Relaxed surfaces of XeIF7 (I4/m)

Miller indices refer to the conventional cell with roughly a = 7.7 Å, c = 10.9 Å. A slab's termination, or an adsorbate's site, needn't be the most stable one. Unless it was free, the lattice is the bulk crystal's, which may come from another functional.

A (112) slab (42 F, 6 I and 6 Xe atoms), relaxed in r2SCAN+rVV10:
54
Lattice="7.4956 0 0 0 10.5606 0 0 0 24.4521" pbc="T T F"
F 6.416 4.294 6.847
F 3.27 7.086 7.306
F 6.939 9.627 7.382
F 4.675 10.526 7.421
F 6.198 6.85 7.463
F 6.426 1.592 7.845
F 2.444 4.515 8.096
I 5.324 5.278 8.055
Xe 1.87 2.669 8.625
Xe 1.92 7.862 8.568
I 5.969 10.538 8.737
F 4.976 3.655 8.994
F 1.313 0.774 9.126
F 6.86 5.173 9.076
F 5.083 8.906 9.168
F 4.577 0.923 9.642
F 4.721 6.202 9.602
F 0.551 8.667 9.843
F 6.976 1.855 10.925
F 2.966 9.621 11.035
F 3.131 4.37 11.123
F 0.91 5.324 11.176
F 2.496 1.606 11.555
F 2.658 6.923 11.633
F 6.191 9.789 11.666
I 1.578 10.546 11.948
Xe 5.636 2.64 12.226
Xe 5.636 7.92 12.226
I 2.198 5.295 12.505
F 5.081 6.052 12.787
F 1.118 8.918 12.819
F 1.279 3.674 12.897
F 0.645 0.91 13.33
F 2.866 10.517 13.276
F 0.809 6.22 13.417
F 4.295 3.425 13.527
F 3.225 7.174 14.609
F 6.694 4.357 14.81
F 6.55 9.639 14.85
F 2.463 4.507 15.326
F 6.188 6.935 15.284
F 4.412 0.107 15.376
F 6.295 1.625 15.458
I 5.302 5.303 15.716
Xe 1.905 2.612 15.827
Xe 1.855 7.979 15.884
I 5.947 0.002 16.397
F 1.332 0.765 16.356
F 4.845 3.688 16.607
F 6.596 5.315 17.031
F 5.073 8.991 16.989
F 4.332 6.214 17.07
F 0.506 8.755 17.146
F 4.855 0.986 17.605

A (114) slab (70 F, 10 I and 10 Xe atoms), relaxed in r2SCAN+rVV10:
90
Lattice="10.5606 0 0 5.2803 11.8249 0 0 0 28.6814" pbc="T T F"
F 10.61 3.177 7.194
F 11.426 5.369 7.865
F 8.91 4.59 8.22
I 10.598 3.959 8.852
F 14.012 8.906 8.934
F 1.73 3.091 8.952
F 9.744 2.321 9.299
F 1.015 0.124 9.377
F 6.072 7.905 9.417
F 10.593 10.174 9.48
Xe 7.929 7.228 9.771
Xe 13.224 7.263 9.755
F 14.257 11.583 9.942
F 6.207 0.517 10.145
F 9.814 6.548 10.099
I 5.284 10.608 10.258
F 8.965 11.708 10.424
F 12.428 5.576 10.574
F 6.897 10.007 11.088
I 10.578 10.999 11.129
F 8.744 4.173 11.224
F 12.213 10.028 11.267
F 0.116 0.003 11.64
F 9.635 9.393 11.56
F 4.368 9.61 11.6
F 11.336 3.183 11.68
F 5.252 5.388 11.83
Xe 2.628 2.457 12.027
Xe 7.972 2.472 12.013
F 4.499 1.748 12.389
F 11.495 7.47 12.427
F 6.184 7.522 12.483
F 7.175 0.792 12.814
F 8.947 6.847 12.752
F 3.646 6.9 12.816
I 10.573 5.86 12.852
F 12.198 5.151 13.544
I 5.274 6.195 13.501
F 6.896 5.206 13.589
F 8.705 11.234 13.553
F 9.639 4.546 13.866
F 4.346 4.589 13.926
F 11.343 10.271 13.984
F 10.53 0.58 14.168
Xe 7.92 9.538 14.341
Xe 13.201 9.538 14.341
F 10.591 6.671 14.513
F 4.498 8.805 14.697
F 6.214 2.662 14.756
F 11.482 2.705 14.816
F 3.664 2.046 15.092
F 8.923 2.1 15.137
F 7.136 7.842 15.128
I 5.286 1.057 15.181
I 10.548 1.391 15.83
F 1.614 0.405 15.929
F 6.914 0.352 15.866
F 3.385 6.46 15.867
F 9.657 11.554 16.199
F 6.062 5.504 16.293
F 14.906 11.606 16.255
Xe 2.589 4.779 16.668
Xe 7.933 4.795 16.655
F 5.308 1.863 16.852
F 9.785 4.069 17.001
F 10.444 7.249 17.042
F 11.472 9.466 17.082
F 6.206 9.683 17.121
F 14.189 9.048 17.414
F 1.817 3.078 17.458
I 5.263 8.077 17.552
F 8.943 9.07 17.594
F 8.693 1.675 18.108
F 6.876 7.369 18.257
I 10.557 8.469 18.423
F 4.354 6.734 18.536
F 0.746 0.703 18.582
F 12.145 7.493 18.739
Xe 2.632 0.024 18.91
Xe 13.177 11.813 18.927
F 5.248 8.903 19.202
F 9.546 7.127 19.304
F 9.769 11.172 19.265
F 11.377 4.93 19.382
F 8.831 4.16 19.73
F 12.389 10.17 19.748
I 10.523 3.292 19.829
F 1.651 2.661 20.461
F 9.695 1.882 20.816
F 10.511 4.074 21.487

A (001) slab (28 F, 4 I and 4 Xe atoms), relaxed in r2SCAN+rVV10:
36
Lattice="7.4675 0 0 0 7.4675 0 0 0 27.7432" pbc="T T F"
F 0 0 7.246
F 1.769 0.656 8.793
F 6.812 1.769 8.793
F 0.656 5.699 8.793
F 5.699 6.812 8.793
I 0 0 9.074
Xe 3.734 0 11.299
F 5.613 0.753 11.317
F 0.753 1.854 11.317
Xe 0 3.734 11.299
F 6.715 5.613 11.317
F 1.854 6.715 11.317
F 3.734 3.734 12.361
I 0 0 13.527
F 1.808 0.49 13.857
F 6.978 1.808 13.857
F 4.223 1.926 13.887
F 1.926 3.244 13.887
F 5.542 4.223 13.887
F 3.244 5.542 13.887
F 0.49 5.659 13.857
F 5.659 6.978 13.857
I 3.734 3.734 14.216
F 0 0 15.383
Xe 3.734 0 16.444
F 2.981 1.879 16.426
F 5.588 2.981 16.426
Xe 0 3.734 16.444
F 1.879 4.486 16.426
F 4.486 5.588 16.426
I 3.734 3.734 18.669
F 4.39 1.965 18.951
F 1.965 3.078 18.951
F 5.502 4.39 18.951
F 3.078 5.502 18.951
F 3.734 3.734 20.498

A (101) slab (56 F, 8 I and 8 Xe atoms), relaxed in r2SCAN+rVV10:
72
Lattice="7.4956 0 0 -0.0561 12.9502 0 0 0 26.5736" pbc="T T F"
F 1.226 1.417 6.686
F 2.655 11.83 6.735
F 6.382 5.553 6.783
Xe 1.798 3.201 7.41
F 0.846 10.285 7.912
F 4.98 3.762 8.098
F 2.415 5 8.078
I 5.286 5.636 8.341
I 1.573 12.002 8.277
F 6.149 7.259 8.781
F 3.256 7.605 8.778
F 2.789 0.448 8.876
F 7.115 1.139 8.881
F 2.917 10.974 8.997
F 6.824 4.961 9.111
F 4.684 5.466 10.132
F 0.927 11.856 10.069
Xe 1.878 7.535 10.23
F 3.245 3.029 10.324
F 6.806 9.604 10.322
Xe 5.768 1.048 10.362
F 0.98 3.734 10.796
F 4.592 10.328 10.987
F 1.402 1.419 11.343
F 5.015 7.972 11.389
F 0.492 7.445 11.724
F 4.381 0.937 11.85
I 2.244 3.022 11.946
I 5.92 9.532 11.995
F 2.643 4.87 12.134
F 6.381 11.369 12.244
F 5.083 3.526 12.684
F 1.334 9.986 12.665
F 0.795 3.269 13.157
F 2.927 7.475 13.249
Xe 5.619 5.389 13.298
F 4.569 9.749 13.325
Xe 1.876 11.835 13.275
F 6.756 1.005 13.417
F 2.469 0.747 13.89
F 6.162 7.238 13.908
F 1.114 5.855 14.329
F 4.853 12.354 14.439
I 5.308 1.252 14.627
I 1.576 7.692 14.578
F 3.171 3.337 14.723
F 7.004 9.779 14.849
F 6.149 2.854 15.231
F 2.48 9.252 15.184
F 2.903 6.896 15.586
F 6.571 0.539 15.778
F 4.307 1.245 16.25
Xe 1.783 3.226 16.211
F 0.69 7.62 16.251
Xe 5.617 9.689 16.343
F 2.811 11.758 16.442
F 6.569 5.368 16.504
F 0.672 12.263 17.463
F 4.579 6.25 17.577
F 0.436 3.135 17.693
F 4.763 3.825 17.698
F 4.239 9.619 17.796
F 1.346 9.965 17.793
I 2.21 11.588 18.232
I 5.923 5.222 18.296
F 2.572 0.512 18.476
F 5.08 12.224 18.496
F 6.65 6.938 18.662
Xe 5.753 1.073 19.164
F 4.841 5.394 19.839
F 1.114 11.671 19.791
F 6.326 2.857 19.888

A (123) slab (70 F, 10 I and 10 Xe atoms), relaxed in r2SCAN+rVV10 with the first 38 atoms held:
90
Lattice="7.4956 0 0 -3.7197 16.2782 0 0 0 27.7801" pbc="T T F"
I 1.628 2.085 11.453
F 0.887 8.497 11.527
F 1.366 5.891 11.648
F -2.771 13.069 12.013
F -1.027 14.74 12.032
F -0.548 12.135 12.153
F 4.373 5.792 12.263
Xe 1.972 15.866 12.366
F 3.291 9.662 12.469
F 0.717 3.319 12.578
F 1.195 0.714 12.699
F 2.939 2.384 12.719
F -1.197 9.563 13.083
F -0.719 6.957 13.204
I -1.46 13.369 13.279
F 1.422 14.172 13.336
Xe 1.972 10.728 13.581
F 2.522 7.283 13.827
I 5.404 8.086 13.884
F -2.832 14.498 13.959
F -2.354 11.893 14.08
F 4.725 2.793 14.444
F 6.469 4.463 14.463
F 6.947 1.858 14.584
F 0.654 11.794 14.694
Xe 1.972 5.589 14.797
F -0.429 15.663 14.9
F 4.492 9.32 15.01
F 4.971 6.715 15.131
F -0.781 8.386 15.15
F 2.578 15.564 15.514
F 3.057 12.959 15.635
I 6.036 3.092 15.71
F 1.422 3.895 15.767
Xe 1.972 0.451 16.013
F -1.197 13.284 16.258
I 1.684 14.087 16.315
F 4.663 4.221 16.39
F 4.747 1.148 7
F 7.011 0.28 7.212
F 6.487 2.861 7.191
F -0.442 13.882 7.733
F 2.815 11.166 8.047
F 2.503 13.783 7.992
I 5.985 1.435 8.326
Xe -1.764 14.978 8.758
I 1.649 12.379 8.934
F 4.583 2.533 8.988
F -1.231 11.609 9.113
F 1.369 16.196 9.065
F 0.911 7.059 9.58
F 2.678 8.722 9.562
F 3.167 6.146 9.684
F -3.1 16.135 9.78
Xe -1.819 9.925 10.028
F 3.147 12.586 9.995
F -0.503 3.591 10.09
F 1.307 11.031 10.237
F 0.966 13.641 10.18
F 2.507 3.541 10.622
F 3.006 0.962 10.765
I 2.248 7.36 10.816
F 5.106 8.193 10.934
Xe 5.682 4.688 11.181
F 6.235 1.275 11.395
F 5.135 1.61 16.495
F 2.661 10.438 16.946
F 2.948 7.823 16.958
F 0.643 1.505 17.114
F 0.79 8.918 17.177
Xe -1.744 11.536 17.152
F -0.39 5.427 17.311
F 0.753 15.301 17.455
F 1.244 12.727 17.562
F 3 14.397 17.579
F 2.528 5.28 18.036
F 3.026 2.657 18.077
F 5.186 9.841 18.06
I 2.299 9.076 18.23
Xe 5.721 6.481 18.362
F 6.314 3.028 18.608
I 1.643 3.771 18.793
F 1.169 10.304 19.144
F 1.421 7.678 19.158
F 4.354 7.514 19.407
Xe 5.663 1.337 19.597
F 1.232 2.329 19.968
F 0.69 4.923 19.962
F 2.952 4.039 20.065
F 1.319 16.014 20.557

A (213) slab (70 F, 10 I and 10 Xe atoms), relaxed in r2SCAN+rVV10 with the first 43 atoms held:
90
Lattice="7.4956 0 0 3.7197 16.2782 0 0 0 28.5756" pbc="T T F"
F 6.357 12.42 11.467
F 6.664 15.215 11.458
F 4.38 6.241 11.7
F 6.954 1.683 12.013
F 5.029 8.957 12.021
I 5.924 10.636 11.967
F 9.906 15.227 12.161
Xe 9.355 13.278 12.27
F 8.805 11.329 12.378
F 2.466 1.32 12.518
F 8.037 8.593 12.526
I 5.292 15.919 12.572
F 3.115 4.036 12.839
F 8.389 4.934 13.132
F 4.551 11.341 13.081
F 4.859 14.135 13.072
Xe 5.636 2.138 13.485
F 6.602 15.619 13.838
F 2.637 6.419 13.898
F 2.945 9.213 13.89
F 0.661 0.24 14.132
I 2.204 4.635 14.398
F 6.954 11.96 14.444
F 1.31 2.956 14.453
F 6.186 9.225 14.592
Xe 5.636 7.276 14.701
F 5.085 5.327 14.81
F 9.962 11.597 14.949
F 4.317 2.592 14.958
I 9.068 9.918 15.004
F 10.611 14.313 15.27
F 8.327 5.339 15.512
F 8.635 8.133 15.504
F 8.389 15.211 15.564
Xe 5.636 12.415 15.917
F 6.413 0.418 16.329
F 6.72 3.212 16.321
F 2.883 9.618 16.27
F 8.156 10.517 16.563
I 9.699 14.912 16.83
F 3.234 5.959 16.875
F 8.805 13.233 16.884
F 2.466 3.224 17.024
F 6.897 13.558 7.301
F 10.603 16.01 7.916
F 4.61 0.559 8.196
Xe 5.613 14.092 8.694
F 6.346 2.091 8.935
F 6.536 5.022 8.877
I 5.933 0.31 9.457
F 8.815 14.87 9.519
F 3.171 7.619 9.62
Xe 1.815 3.011 9.941
F 2.393 4.931 9.854
F 6.065 7.377 9.929
F 1.259 1.056 9.986
I 5.232 5.685 10.095
F 4.249 14.629 10.147
F 6.856 10.082 10.406
F 4.55 1.016 10.568
F 4.91 3.88 10.615
F 4.606 10.938 10.702
Xe 1.866 8.092 11.064
F 6.632 5.449 11.276
Xe 1.906 1.286 17.153
F 5.028 15.632 17.326
F 6.229 5.605 17.421
F 4.327 12.87 17.387
I 5.357 3.91 17.467
F 6.632 8.349 17.644
F 4.919 2.128 17.956
F 8.354 15.621 17.959
Xe 1.874 6.474 18.302
F 4.464 9.215 18.31
F 6.689 3.611 18.708
F 6.314 10.691 18.815
F 6.749 13.502 18.91
F 4.426 4.467 19.023
I 5.964 8.891 19.339
Xe 9.457 11.548 19.448
F 10.051 13.495 19.376
F 5.097 7.219 19.523
F 8.847 9.64 19.542
F 8.024 6.961 19.702
F 6.138 15.929 19.91
I 5.339 14.201 19.995
F 4.918 12.428 20.531
F 4.812 9.559 20.696
F 6.624 13.981 21.288
F 4.33 14.821 21.468

A (121) slab (56 F, 8 I and 8 Xe atoms), relaxed in r2SCAN+rVV10 with the first 35 atoms held:
72
Lattice="7.4956 0 0 3.6637 12.4212 0 0 0 28.8981" pbc="T T F"
F 9.85 10.9 11.473
Xe 5.58 6.211 11.608
F 1.31 1.521 11.743
F 6.357 2.914 12.031
F 4.551 0.978 12.189
I 5.236 11.009 12.271
F 3.059 7.897 12.692
F 6.546 9.831 12.824
F 4.261 5.34 12.88
F 8.749 5.962 12.851
Xe 1.86 2.818 13.201
F 6.954 0.297 13.523
F 8.333 8.227 13.578
F 6.13 12.096 13.552
F 4.324 10.161 13.71
I 2.148 7.049 14.131
F 6.664 4.658 14.213
F 4.859 2.723 14.372
F 2.41 4.116 14.66
Xe 9.299 11.847 14.794
F 5.029 7.158 14.929
F 2.581 8.551 15.217
F 8.271 6.615 15.376
I 5.292 4.225 15.458
F 3.115 1.113 15.878
F 6.602 3.047 16.011
F 4.973 11.599 16.037
F 7.981 10.977 16.066
Xe 5.58 8.455 16.387
F 6.186 5.312 16.738
F 3.178 5.933 16.709
F 0.893 1.442 16.764
F 4.38 3.376 16.897
I 2.204 0.265 17.317
F 10.384 10.295 17.399
F 3.232 1.764 7.456
F 2.736 6.03 7.657
F 8.416 4.102 7.822
Xe 1.926 0.834 8.592
F 8.68 8.295 8.628
I 9.009 5.478 8.99
F 2.847 4.25 9.309
F 6.777 2.316 9.492
F 5.031 0.345 9.619
F 4.213 12.236 9.758
Xe 9.251 9.579 10.057
F 2.542 6.46 10.264
F 6.896 7.048 10.345
F 4.566 2.595 10.418
F 8.224 4.524 10.446
I 5.906 1.43 10.925
F 6.612 11.433 11.022
F 4.825 9.517 11.15
F 8.589 8.307 17.57
F 6.15 9.77 17.82
Xe 1.798 5.046 17.914
F 5.029 0.312 18.124
F 2.623 1.752 18.44
F 4.532 12.252 18.593
I 9.028 9.81 18.655
F 7.942 4.178 19.111
F 6.656 6.74 19.144
F 2.863 8.656 19.182
F 4.863 4.769 19.332
Xe 5.709 1.656 19.507
F 9.868 10.919 19.952
F 8.115 8.991 20.09
F 4.552 6.958 20.337
I 5.911 5.751 20.599
F 6.331 2.927 20.91
F 6.518 7.092 21.786
F 4.733 5.143 21.949

A (100) slab (42 F, 6 I and 6 Xe atoms), relaxed in r2SCAN+rVV10:
54
Lattice="7.4675 0 0 0 10.6399 0 0 0 25.5191" pbc="T T F"
F 3.205 2.954 7.137
F 3.205 7.686 7.137
F 6.494 0 7.294
F 5.516 2.877 8.41
F 1.899 5.32 8.409
F 5.516 7.763 8.41
F 3.745 1.268 8.822
F 3.745 9.372 8.822
I 3.699 3.098 8.955
I 3.699 7.542 8.955
Xe 7.313 0 9.08
Xe 0.013 5.32 9.147
F 1.891 2.715 9.413
F 1.891 7.925 9.413
F 5.57 5.32 9.814
F 4.197 2.672 10.746
F 4.197 7.968 10.746
F 2.947 5.32 10.895
F 0.717 0 10.962
F 6.964 2.551 10.954
F 6.964 8.089 10.954
F 5.604 0 11.982
F 1.809 2.54 12.259
F 1.809 8.1 12.259
Xe 3.734 0 12.76
I 0 2.205 12.76
F 0 4.057 12.76
Xe 3.734 5.32 12.76
F 0 6.582 12.76
I 0 8.435 12.76
F 5.659 2.54 13.26
F 5.659 8.1 13.26
F 1.864 0 13.537
F 6.751 0 14.557
F 0.503 2.551 14.565
F 4.52 5.32 14.624
F 0.503 8.089 14.565
F 3.271 2.672 14.773
F 3.271 7.968 14.773
F 1.898 5.32 15.705
F 5.576 2.715 16.106
F 5.576 7.925 16.106
Xe 0.154 0 16.439
Xe 7.455 5.32 16.372
I 3.769 3.098 16.564
I 3.769 7.542 16.564
F 3.723 1.268 16.697
F 3.723 9.372 16.697
F 1.952 2.877 17.109
F 5.568 5.32 17.11
F 1.952 7.763 17.109
F 0.974 0 18.225
F 4.263 2.954 18.382
F 4.263 7.686 18.382

A (211) slab (56 F, 8 I and 8 Xe atoms), relaxed in r2SCAN+rVV10 with the first 39 atoms held:
72
Lattice="7.4956 0 0 -3.6637 12.4212 0 0 0 29.966" pbc="T T F"
F 4.915 7.172 11.592
I 2.26 11.009 11.603
F 3.171 9.36 11.869
Xe 1.916 6.211 12.266
F 0.661 3.061 12.663
I 1.572 1.412 12.929
F -1.083 5.249 12.94
F 1.366 10.718 13.257
F 2.945 0.178 13.39
F 6.186 0.868 13.523
F 2.883 2.59 13.482
F -3.122 11.137 13.717
Xe -1.804 9.603 13.859
F -0.485 8.068 14.002
F 4.669 4.195 14.236
F 1.366 5.917 14.196
F 4.607 6.607 14.328
F 2.522 8.488 14.461
F 1.139 1.535 14.778
I -1.516 5.372 14.789
F -0.604 3.723 15.055
Xe 5.636 0.574 15.452
F 0.717 9.846 15.849
I 1.628 8.197 16.116
F -1.027 12.033 16.126
F 5.085 5.081 16.443
F 3.001 6.962 16.576
F -1.253 7.652 16.709
F 2.939 9.374 16.669
F 0.597 5.5 16.903
Xe 1.916 3.966 17.046
F 3.234 2.431 17.188
F 5.085 0.28 17.382
F -2.771 10.979 17.422
F 0.831 0.97 17.515
F 6.242 2.851 17.648
F 1.195 8.32 17.965
I -1.46 12.156 17.975
F -0.548 10.507 18.242
F -0.994 11.638 7.343
F -1.569 7.093 7.975
Xe -1.681 11.573 9.188
F 4.252 8.542 9.373
I 5.208 6.946 9.724
F 2.669 10.933 9.748
F -0.847 5.748 10.115
F -0.959 8.17 10.093
F 2.469 6.494 10.362
F 4.288 4.332 10.766
F 6.919 1.271 10.908
Xe 5.584 2.809 10.874
F 0.944 9.834 11.052
F -2.387 11.519 11.122
F 0.882 12.253 11.144
F 2.437 1.736 11.256
Xe -1.834 7.352 18.645
F 4.379 4.263 19.057
I 5.394 2.66 19.353
F 1.384 5.66 19.647
F -2.319 11.873 19.644
F 6.792 1.476 19.837
F -0.828 3.91 19.791
Xe 2.019 10.852 20.032
F 0.706 12.418 19.967
F 3.275 9.3 20.106
F 5.052 7.044 20.515
F 0.795 8.003 20.779
I 2.181 6.701 21.053
F 4.98 2.803 21.185
F 3.104 5.159 21.626
F 0.835 5.924 22.024
F 2.566 7.536 22.701

A (312) slab (70 F, 10 I and 10 Xe atoms), relaxed in r2SCAN+rVV10 with the first 40 atoms held:
90
Lattice="7.4956 0 0 0.1122 18.337 0 0 0 26.6322" pbc="T T F"
F 6.954 1.517 11.031
Xe 5.636 3.052 11.158
F 6.72 6.084 11.216
Xe 5.692 12.221 11.158
F 4.317 4.588 11.284
F 6.947 15.391 11.314
I 6.036 17.062 11.338
F 2.466 6.741 11.467
F 2.466 1.85 11.557
F 6.659 8.444 11.726
F 2.693 11.157 11.654
F 0.949 9.893 12.747
F 4.915 7.18 12.819
F 5.142 16.487 12.917
F 5.141 11.596 13.007
I 1.572 1.276 13.135
F 0.661 2.946 13.16
F 3.291 13.749 13.19
Xe 1.916 6.116 13.316
F 0.887 12.253 13.257
Xe 1.972 15.285 13.316
F 0.654 16.821 13.443
F 3.057 18.317 13.375
F 3.171 9.286 13.472
I 2.26 10.957 13.497
F 6.186 0.636 13.625
F 6.298 14.082 13.715
F 6.413 5.052 13.813
F 2.883 2.339 13.885
F 4.669 3.788 14.906
F 1.139 1.076 14.978
F 1.366 10.383 15.075
F 1.366 5.491 15.165
F 7.01 7.644 15.348
I 5.404 13.508 15.294
F 4.492 15.178 15.318
F 4.607 6.148 15.416
Xe 5.636 0.011 15.474
Xe 5.692 9.18 15.474
F 4.373 10.716 15.601
F 2.15 13.733 6.962
F 2.596 0.353 7.269
F 2.652 5.022 7.283
F 0.915 3.642 8.323
F 0.603 15.047 8.641
I 1.527 13.399 8.721
F 0.755 6.019 8.813
F 2.935 12.11 8.895
F 3.175 7.518 9
F 3.175 3.152 9.069
I 2.155 4.766 9.086
Xe 2.054 18.2 9.059
Xe 1.853 9.067 9.198
F 2.917 14.524 9.151
F 0.574 10.593 9.344
F 6.272 12.835 9.343
F 6.204 7.946 9.384
F 6.446 17.298 9.498
F 1.339 13.399 10.614
F 4.713 16.006 10.596
F 1.25 4.183 10.662
F 1.378 17.689 10.943
I 5.345 7.385 10.982
F 4.444 9.056 10.992
F 4.56 0.043 11.098
F 6.767 12.19 15.534
F 6.883 3.176 15.64
I 5.983 4.847 15.65
F 2.566 12.88 15.689
F 2.582 8.049 15.97
F 6.726 14.563 16.037
F 2.605 17.171 16.018
F 4.993 13.272 17.134
F 5.123 4.286 17.249
F 3.257 1.639 17.289
F 5.168 17.734 17.289
Xe 1.979 3.165 17.434
I 1.677 7.466 17.546
F 1.027 16.045 17.481
F 0.657 4.715 17.632
F 0.657 9.081 17.563
Xe 1.89 12.369 17.573
F 0.897 0.122 17.737
F 3.077 6.213 17.82
I 2.417 17.171 17.911
F 3.341 15.522 17.991
F 2.917 8.591 18.309
F 1.18 7.21 19.349
F 1.236 11.879 19.363
F 1.794 16.836 19.67

A (103) slab (56 F, 8 I and 8 Xe atoms), relaxed in r2SCAN+rVV10 with the first 47 atoms held:
72
Lattice="7.4675 0 0 -3.7337 12.4004 0 0 0 31.2487" pbc="T T F"
F -1.921 9.564 11.522
F -0.771 2.886 11.616
F 1.921 8.696 11.934
I 3.734 9.269 12.022
F -0.48 7.291 12.335
Xe 0 1.192 12.421
F 4.214 7.493 12.506
I 0 5.515 12.82
F 1.812 6.088 12.907
F -2.963 11.898 13.225
F 5.655 5.22 13.319
F 3.734 1.732 13.557
F 1.876 10.916 13.692
F 0.48 4.017 13.891
Xe 0 10.22 14.023
F 3.253 4.022 14.154
F -1.876 9.523 14.353
F 0 6.307 14.488
F 5.546 2.819 14.726
F 2.963 8.541 14.82
F 1.921 1.951 15.138
I 3.734 2.524 15.226
F 6.987 0.546 15.539
Xe 3.734 6.847 15.624
F 4.214 0.748 15.71
I 3.734 11.17 16.023
F -1.921 11.743 16.111
F 4.505 5.153 16.429
F 1.921 10.875 16.523
F 0 7.387 16.761
F 1.876 4.171 16.895
F 4.214 9.672 17.094
Xe 0 3.474 17.226
F -0.48 9.677 17.358
F 5.592 2.778 17.557
F 3.734 11.962 17.691
F 1.812 8.474 17.93
F 2.963 1.796 18.023
F -1.812 7.606 18.342
I 0 8.179 18.429
F 3.253 6.201 18.743
Xe 3.734 0.102 18.828
F 0.48 6.403 18.913
I 3.734 4.425 19.227
F 5.546 4.998 19.314
F 0.771 10.808 19.633
F 1.921 4.13 19.726
F 0.02 2.803 7.182
F -0.633 5.068 7.795
F 1.785 4.058 8.299
F -0.718 9.563 8.488
F 5.707 2.894 8.845
I 0.011 3.604 8.829
F 0.656 1.881 9.345
Xe -0.007 7.906 9.27
F 0.753 6.173 10.099
F 3.734 8.477 10.354
F 5.593 5.248 10.521
Xe 3.727 4.548 10.859
F 3.229 10.77 10.969
F 1.863 3.837 11.21
F -1.81 9.62 20.21
F 4.232 2.91 20.266
Xe 3.719 9.064 20.477
F 1.803 8.504 20.746
F 3.738 5.21 20.892
F -0.695 11.831 21.906
F 1.777 10.944 22.398
I 0.04 10.167 22.491
F -1.701 9.638 23.058
F 0.764 8.776 23.549
F 0.019 11.039 24.097
